Relaxed structures: Fm-3m Pd(111) on R-3m Bi2Te3(0001)

7 cells of Pd(111) on 3 of Bi2Te3(0001), with [12-3] along [10-10]; the film is strained by +4.4% and +4.4% in the plane and −3.8% along its normal. The learned potential PET-MAD placed the film on the substrate, for up to three pairs of terminations. DFT then relaxed up to 6 Å on each side of the interface, with the rest of the substrate held and the rest of the film rigid, and the same atoms of each slab alone.

The strained slab of Fm-3m Pd(111) alone (Pd42), relaxed in r2SCAN+rVV10:
42
Lattice="0 7.6092 0 -6.5898 -3.8046 0 0 0 24" pbc="T T F"
Pd -6.209 -2.899 6.646
Pd -4.331 -0.721 6.647
Pd -2.441 1.448 6.645
Pd -5.264 1.997 6.645
Pd -0.553 3.623 6.644
Pd -3.385 4.17 6.645
Pd -1.504 6.339 6.646
Pd -5.897 -1.268 8.804
Pd -1.191 0.362 8.802
Pd -4.013 0.908 8.802
Pd -2.131 3.081 8.8
Pd -4.957 3.626 8.802
Pd -0.246 5.254 8.8
Pd -3.074 5.799 8.802
Pd -4.641 -2.356 10.933
Pd -2.759 -0.182 10.932
Pd -5.583 0.362 10.932
Pd -0.878 1.992 10.932
Pd -3.701 2.538 10.932
Pd -6.525 3.079 10.931
Pd -1.818 4.71 10.931
Pd -6.211 -2.901 13.067
Pd -4.328 -0.727 13.067
Pd -2.445 1.447 13.067
Pd -5.269 1.99 13.067
Pd -0.562 3.621 13.067
Pd -3.387 4.164 13.067
Pd -1.504 6.338 13.067
Pd -5.896 -1.272 15.199
Pd -1.189 0.359 15.199
Pd -4.013 0.902 15.199
Pd -2.131 3.077 15.199
Pd -4.955 3.62 15.199
Pd -0.248 5.25 15.199
Pd -3.072 5.794 15.199
Pd -4.639 -2.357 17.356
Pd -2.756 -0.183 17.356
Pd -5.58 0.361 17.356
Pd -0.873 1.992 17.356
Pd -3.697 2.535 17.356
Pd -6.522 3.079 17.356
Pd -1.815 4.709 17.356
